Relaxed surfaces of Ti4AlN3 (P63/mmc)

Miller indices refer to the conventional cell with roughly a = 3.0 Å, c = 23.4 Å. A slab's termination, or an adsorbate's site, needn't be the most stable one. Unless it was free, the lattice is the bulk crystal's, which may come from another functional.

A (10-10) slab (8 Al, 24 N and 32 Ti atoms), relaxed in r2SCAN:
64
Lattice="2.9799 0 0 0 23.4049 0 0 0 29.3236" pbc="T T F"
Al 0 17.554 7.613
Ti 1.49 15.304 8.426
Ti 1.49 19.804 8.426
N 0 14.118 9.071
N 0 20.99 9.071
Ti 1.49 13.02 10.081
Al 1.49 17.554 10.05
Ti 1.49 22.088 10.081
N 0 11.727 10.794
N 0 23.381 10.794
Ti 0 15.362 10.856
Ti 0 19.745 10.856
Ti 1.49 1.095 11.736
Ti 1.49 10.607 11.736
N 1.49 14.195 11.718
N 1.49 20.912 11.718
N 0 2.437 12.403
N 0 9.266 12.403
Ti 0 13.018 12.583
Al 0 17.554 12.606
Ti 0 22.089 12.583
Ti 1.49 3.523 13.27
Ti 1.49 8.179 13.27
N 1.49 11.712 13.358
Ti 1.49 15.331 13.444
Ti 1.49 19.776 13.444
N 1.49 23.396 13.358
Al 0 5.851 14.088
Ti 0 1.246 14.252
Ti 0 10.456 14.252
N 0 14.199 14.316
N 0 20.909 14.316
N 1.49 2.496 15.007
N 1.49 9.206 15.007
Ti 1.49 12.949 15.072
Ti 1.49 22.159 15.072
Al 1.49 17.554 15.235
Ti 0 3.629 15.879
Ti 0 8.074 15.879
N 0 0.009 15.965
N 0 11.693 15.965
Ti 0 15.226 16.054
Ti 0 19.882 16.054
Ti 1.49 1.316 16.74
Al 1.49 5.851 16.718
Ti 1.49 10.387 16.74
N 1.49 14.139 16.921
N 1.49 20.968 16.921
N 0 2.493 17.606
N 0 9.21 17.606
Ti 0 12.797 17.587
Ti 0 22.31 17.587
N 1.49 0.024 18.53
Ti 1.49 3.66 18.467
Ti 1.49 8.043 18.467
N 1.49 11.678 18.53
Ti 0 1.317 19.243
Ti 0 10.385 19.243
Al 0 5.851 19.273
N 1.49 2.415 20.253
N 1.49 9.287 20.253
Ti 0 3.601 20.897
Ti 0 8.101 20.897
Al 1.49 5.851 21.71

A (10-11) slab (8 Al, 24 N and 32 Ti atoms), relaxed in r2SCAN with the first 38 atoms held:
64
Lattice="2.9799 0 0 1.4899 23.5468 0 0 0 29.4177" pbc="T T F"
N 2.98 11.066 11.594
Ti 1.49 21.539 11.883
Ti 2.98 14.657 11.99
N 2.98 1.693 12.291
Ti 1.49 9.719 12.31
Ti 2.98 19.107 12.48
N 1.49 13.42 12.719
N 2.98 22.698 12.876
N 2.98 8.43 13.034
Ti 1.49 2.743 13.272
Ti 2.98 12.131 13.442
N 1.49 20.156 13.461
Ti 1.49 7.192 13.763
Ti 2.98 0.311 13.869
Al 2.98 16.694 13.945
N 1.49 10.783 14.159
Al 2.98 4.873 14.372
Ti 2.98 21.256 14.448
Ti 1.49 14.375 14.555
N 1.49 1.411 14.856
Ti 2.98 9.436 14.876
Ti 1.49 18.824 15.045
N 2.98 13.137 15.284
N 1.49 22.415 15.441
N 1.49 8.147 15.599
Ti 2.98 2.46 15.837
Ti 1.49 11.848 16.007
N 2.98 19.873 16.026
Ti 2.98 6.91 16.328
Ti 1.49 0.028 16.434
Al 1.49 16.411 16.51
N 2.98 10.501 16.724
Al 1.49 4.59 16.938
Ti 1.49 20.974 17.013
Ti 2.98 14.092 17.12
N 2.98 1.128 17.421
Ti 1.49 9.153 17.441
N 1.49 12.854 17.849
Ti 2.98 19.793 7.571
N 1.49 20.862 8.29
Al 2.98 17.16 8.897
Ti 2.98 21.836 9.44
Ti 1.49 14.869 9.56
Ti 1.49 19.381 9.889
N 2.98 13.618 10.088
N 1.49 23.038 10.315
N 2.98 20.451 10.902
Ti 1.49 12.42 10.978
Ti 1.49 0.482 11.405
Al 1.49 16.978 11.393
N 2.98 22.046 18.046
N 2.98 7.879 18.163
Ti 1.49 2.181 18.404
Ti 2.98 11.474 18.454
Ti 1.49 6.62 18.888
Ti 1.49 23.287 18.898
N 1.49 10.263 19.306
Al 2.98 4.314 19.436
Ti 2.98 8.885 19.907
N 1.49 0.74 20.024
Ti 2.98 1.86 20.798
N 1.49 7.671 20.79
Ti 2.98 6.409 21.296
Al 1.49 4.048 21.833

A (10-12) slab (10 Al, 30 N and 40 Ti atoms), relaxed in r2SCAN:
80
Lattice="2.9799 0 0 0 23.9673 0 0 0 31.3766" pbc="T T F"
Ti 0 19.307 7.598
N 1.49 20.29 8.423
Al 0 16.61 8.655
Ti 1.49 14.302 9.086
N 0 13.006 9.475
Ti 0 21.137 9.671
Ti 1.49 18.678 9.882
Ti 1.49 11.716 10.221
N 0 10.308 10.647
N 1.49 22.233 10.636
N 0 19.634 11.005
Al 1.49 16.185 11.137
Ti 1.49 9.007 11.334
Ti 0 13.852 11.474
N 0 7.566 11.702
Ti 0 23.125 11.788
N 1.49 12.526 12.062
Ti 1.49 20.61 12.102
Ti 1.49 6.348 12.353
Ti 0 18.167 12.453
N 1.49 0.289 12.726
Al 0 3.949 12.744
Ti 0 11.193 12.656
N 1.49 9.774 13.172
N 0 21.686 13.163
N 1.49 19.086 13.543
Ti 0 1.236 13.748
Ti 0 8.35 13.746
Al 0 15.64 13.667
Ti 1.49 13.294 13.987
N 1.49 6.998 14.295
Ti 1.49 22.755 14.276
N 0 11.991 14.58
Ti 0 20.125 14.603
Ti 0 5.702 14.886
Ti 1.49 17.627 15.018
Al 1.49 3.3 15.131
Ti 1.49 10.605 15.135
N 0 23.8 15.298
N 0 9.205 15.688
N 1.49 21.189 15.688
N 0 18.577 16.078
Ti 1.49 7.805 16.241
Al 1.49 15.11 16.246
Ti 1.49 0.783 16.358
Ti 0 12.708 16.49
N 0 6.419 16.796
Ti 0 22.253 16.773
N 1.49 11.411 17.081
Ti 1.49 19.622 17.101
Ti 1.49 5.116 17.39
Ti 0 10.06 17.63
Ti 0 17.174 17.629
Al 0 2.77 17.709
N 1.49 23.292 17.833
N 1.49 8.636 18.205
N 0 20.691 18.213
Al 0 14.461 18.632
Ti 0 7.217 18.721
N 1.49 18.121 18.651
Ti 0 0.243 18.924
Ti 1.49 12.062 19.024
N 1.49 5.884 19.315
Ti 1.49 21.768 19.274
Ti 0 19.252 19.588
N 0 10.844 19.674
Ti 0 4.558 19.903
Ti 1.49 9.403 20.042
Al 1.49 2.225 20.24
N 0 22.743 20.371
N 0 8.102 20.73
N 1.49 20.144 20.74
Ti 1.49 6.694 21.155
Ti 1.49 23.699 21.495
Ti 0 21.24 21.705
N 0 5.404 21.902
Ti 1.49 4.108 22.291
Al 0 1.799 22.722
N 1.49 22.087 22.953
Ti 0 23.07 23.779

A (20-23) slab (18 Al, 54 N and 72 Ti atoms), relaxed in r2SCAN with the first 98 atoms held:
144
Lattice="2.9799 0 0 1.4899 47.4458 0 0 0 31.0963" pbc="T T F"
Ti 2.98 14.268 11.712
Ti 1.49 9.319 11.765
Ti 2.98 35.6 11.752
N 2.98 46.182 11.759
Ti 1.49 21.145 11.977
N 1.49 43.613 12.205
Ti 1.49 2.301 12.348
N 2.98 7.993 12.418
N 1.49 12.993 12.373
Ti 2.98 18.685 12.442
N 1.49 34.216 12.395
Al 2.98 40.129 12.501
N 1.49 24.819 12.585
Ti 1.49 47.286 12.813
Ti 2.98 11.667 13.025
N 2.98 22.249 13.032
Ti 2.98 32.831 13.038
Ti 1.49 37.78 12.985
Ti 1.49 6.718 13.079
Ti 2.98 44.658 13.25
N 1.49 19.679 13.479
Al 2.98 4.369 13.562
Ti 2.98 25.814 13.621
N 2.98 36.505 13.646
N 1.49 10.282 13.668
N 1.49 31.506 13.691
Ti 1.49 42.197 13.715
Al 2.98 16.196 13.774
N 1.49 0.886 13.858
Ti 1.49 23.353 14.086
Ti 2.98 8.898 14.311
Ti 1.49 13.847 14.258
Ti 1.49 35.179 14.298
N 1.49 45.761 14.305
Ti 2.98 30.23 14.352
Ti 2.98 20.724 14.523
Al 1.49 27.881 14.835
N 2.98 43.192 14.752
Ti 2.98 1.88 14.894
N 2.98 12.571 14.919
N 2.98 33.795 14.941
N 1.49 7.572 14.964
Ti 1.49 18.263 14.988
Al 1.49 39.708 15.047
N 2.98 24.398 15.131
Ti 2.98 46.865 15.359
Ti 2.98 37.359 15.531
Ti 2.98 6.297 15.625
Ti 1.49 11.246 15.571
N 1.49 21.828 15.578
Ti 1.49 32.41 15.584
Ti 1.49 44.237 15.796
N 2.98 19.258 16.025
Al 1.49 3.948 16.108
N 2.98 9.861 16.214
Ti 1.49 25.392 16.167
N 2.98 31.084 16.237
N 1.49 36.084 16.192
Al 1.49 15.774 16.32
Ti 2.98 41.776 16.261
N 2.98 0.464 16.404
Ti 2.98 22.932 16.632
Ti 2.98 13.426 16.804
Ti 2.98 34.758 16.844
Ti 1.49 8.477 16.857
Ti 1.49 29.809 16.898
N 2.98 45.34 16.851
Ti 1.49 20.303 17.069
N 1.49 42.77 17.298
Ti 1.49 1.459 17.44
Al 2.98 27.46 17.381
N 2.98 7.151 17.51
N 1.49 12.15 17.465
Ti 2.98 17.842 17.534
N 1.49 33.374 17.487
Al 2.98 39.287 17.593
N 1.49 23.977 17.677
Ti 1.49 46.444 17.905
Ti 2.98 10.825 18.117
N 2.98 21.407 18.124
Ti 2.98 31.989 18.13
Ti 1.49 36.938 18.077
Ti 1.49 5.876 18.171
Ti 2.98 43.815 18.342
N 1.49 18.837 18.571
Al 2.98 3.527 18.654
Ti 2.98 24.971 18.713
N 2.98 35.663 18.738
N 1.49 9.44 18.76
N 1.49 30.663 18.783
N 1.49 0.043 18.95
Al 2.98 15.353 18.866
Ti 1.49 22.511 19.178
Ti 1.49 13.005 19.35
Ti 2.98 8.056 19.403
Ti 2.98 29.388 19.444
Ti 1.49 34.337 19.39
N 1.49 44.919 19.397
Ti 2.98 19.629 7.583
N 1.49 20.661 8.358
Al 2.98 16.922 8.768
Ti 1.49 42.995 8.829
Ti 1.49 14.599 9.309
N 1.49 46.763 9.469
Ti 2.98 21.573 9.559
N 2.98 44.017 9.582
N 2.98 13.316 9.767
Ti 1.49 19.09 9.87
Al 1.49 40.432 10.049
Ti 1.49 0.133 10.318
N 1.49 22.726 10.492
Ti 1.49 12.053 10.579
Ti 2.98 38.129 10.555
Ti 1.49 45.124 10.572
N 2.98 20.11 10.94
N 1.49 36.841 10.986
N 2.98 10.633 11.057
Al 1.49 16.615 11.246
Ti 2.98 42.58 11.186
N 2.98 1.424 11.337
Ti 2.98 23.663 11.635
Ti 2.98 19.904 19.419
Al 1.49 27.053 19.861
Ti 2.98 1.055 19.987
N 1.49 6.752 20.055
N 2.98 11.776 20.079
N 2.98 33.027 20.098
N 2.98 23.489 20.286
Ti 2.98 46.058 20.354
Ti 1.49 10.347 20.548
Ti 1.49 31.603 20.579
Ti 2.98 5.458 20.716
Al 1.49 3.128 21.132
Ti 1.49 24.555 21.118
N 2.98 9.069 21.321
N 2.98 30.339 21.393
N 1.49 46.987 21.534
Ti 1.49 29.055 21.838
Ti 1.49 7.667 21.85
Al 2.98 26.681 22.256
Ti 1.49 0.62 22.367
N 2.98 6.409 22.665
Ti 1.49 5.117 23.103
Al 2.98 2.74 23.521
